Relaxed structures: NaTaO3/KTaO3 on NaTaO3(001)

Each layer is strained to the substrate's lattice, and an alloy is one ordered cell. In a superlattice, the layers' middles were held while the interfaces relaxed.

A superlattice of the two layers (K11Na13O72Ta24), relaxed in r2SCAN:
120
Lattice="5.49 0 0 0 5.49 0 0 0 47.4491" pbc="T T T"
Ta 5.478 0.006 0.013
Ta 2.757 2.751 0.013
O 3.945 1.202 0.102
O 4.29 3.947 0.102
O 2.68 2.744 2.029
O 0.065 5.489 2.029
K 5.487 2.727 2.051
K 2.748 5.472 2.051
O 4.13 1.378 4.021
Ta 2.741 2.738 4.041
O 4.105 4.123 4.021
Ta 0.004 5.483 4.041
O 1.387 1.352 4.069
O 1.358 4.097 4.069
O 2.756 2.742 6.054
K 5.489 2.741 6.055
K 2.746 5.486 6.055
O 5.479 5.487 6.054
Ta 0 0 8.063
O 1.372 1.373 8.063
O 4.117 1.372 8.063
Ta 2.745 2.745 8.063
O 1.373 4.118 8.063
O 4.118 4.117 8.063
O 0 0 10.079
K 2.745 0 10.079
K 0 2.745 10.079
O 2.745 2.745 10.079
Ta 0 0 12.095
O 1.372 1.373 12.095
O 4.117 1.372 12.095
Ta 2.745 2.745 12.095
O 1.373 4.118 12.095
O 4.118 4.117 12.095
O 0 0 14.111
K 2.745 0 14.111
K 0 2.745 14.111
O 2.745 2.745 14.111
O 1.382 1.362 16.112
O 4.126 1.382 16.138
Ta 2.741 2.746 16.12
O 1.36 4.106 16.104
O 4.106 4.127 16.125
Ta 0.001 5.488 16.119
K 2.745 0.001 18.127
K 5.485 2.739 18.118
O 2.707 2.763 18.131
O 0.033 5.475 18.132
Ta 5.484 0.009 20.142
O 4.023 1.281 20.09
Ta 2.751 2.753 20.143
O 4.219 4.023 20.094
O 1.287 1.465 20.163
O 1.494 4.242 20.266
O 5.325 0.03 22.134
Na 2.784 0.062 22.108
O 2.852 2.669 22.132
K 0.017 2.778 22.114
O 1.635 4.371 23.891
O 1.184 1.588 24.067
Ta 2.747 2.745 24.122
Ta 0.033 5.48 24.118
O 3.938 1.187 24.292
O 4.346 3.92 24.296
Na 2.741 5.405 26.033
Na 0.016 2.655 26.067
O 2.46 2.868 26.07
O 0.313 5.487 26.071
O 3.897 1.138 27.746
O 4.369 3.87 27.802
Ta 5.479 0.017 28.015
Ta 2.758 2.774 28.019
O 1.166 1.579 28.234
O 1.601 4.327 28.284
Na 0.021 2.877 29.943
Na 2.729 0.144 29.955
O 3.112 2.651 29.958
O 5.126 5.428 29.957
O 1.162 1.581 31.629
O 1.583 4.326 31.629
Ta 0 0 31.895
Ta 2.745 2.745 31.895
O 3.907 1.164 32.161
O 4.328 3.909 32.161
O 0.369 0.074 33.839
Na 5.475 2.617 33.839
O 2.376 2.819 33.839
Na 2.76 5.362 33.839
O 3.907 1.164 35.517
O 4.328 3.909 35.517
Ta 0 0 35.784
Ta 2.745 2.745 35.784
O 1.162 1.581 36.05
O 1.583 4.326 36.05
Na 2.73 0.128 37.728
O 3.114 2.671 37.728
Na 0.015 2.873 37.728
O 5.121 5.416 37.728
O 1.159 1.585 39.406
O 1.586 4.33 39.406
Ta 5.488 0.001 39.666
Ta 2.747 2.746 39.666
O 3.899 1.157 39.931
O 4.336 3.902 39.931
O 0.352 0.082 41.609
Na 5.475 2.613 41.621
O 2.393 2.827 41.609
Na 2.76 5.358 41.622
O 3.893 1.165 43.331
O 4.343 3.91 43.331
Ta 2.728 2.726 43.551
Ta 0.017 5.471 43.551
O 1.124 1.634 43.777
O 1.622 4.379 43.777
Na 2.772 0.072 45.526
O 3.002 2.702 45.505
Na 5.463 2.817 45.526
O 5.233 5.447 45.505
O 1.199 1.548 47.319
O 1.546 4.293 47.319
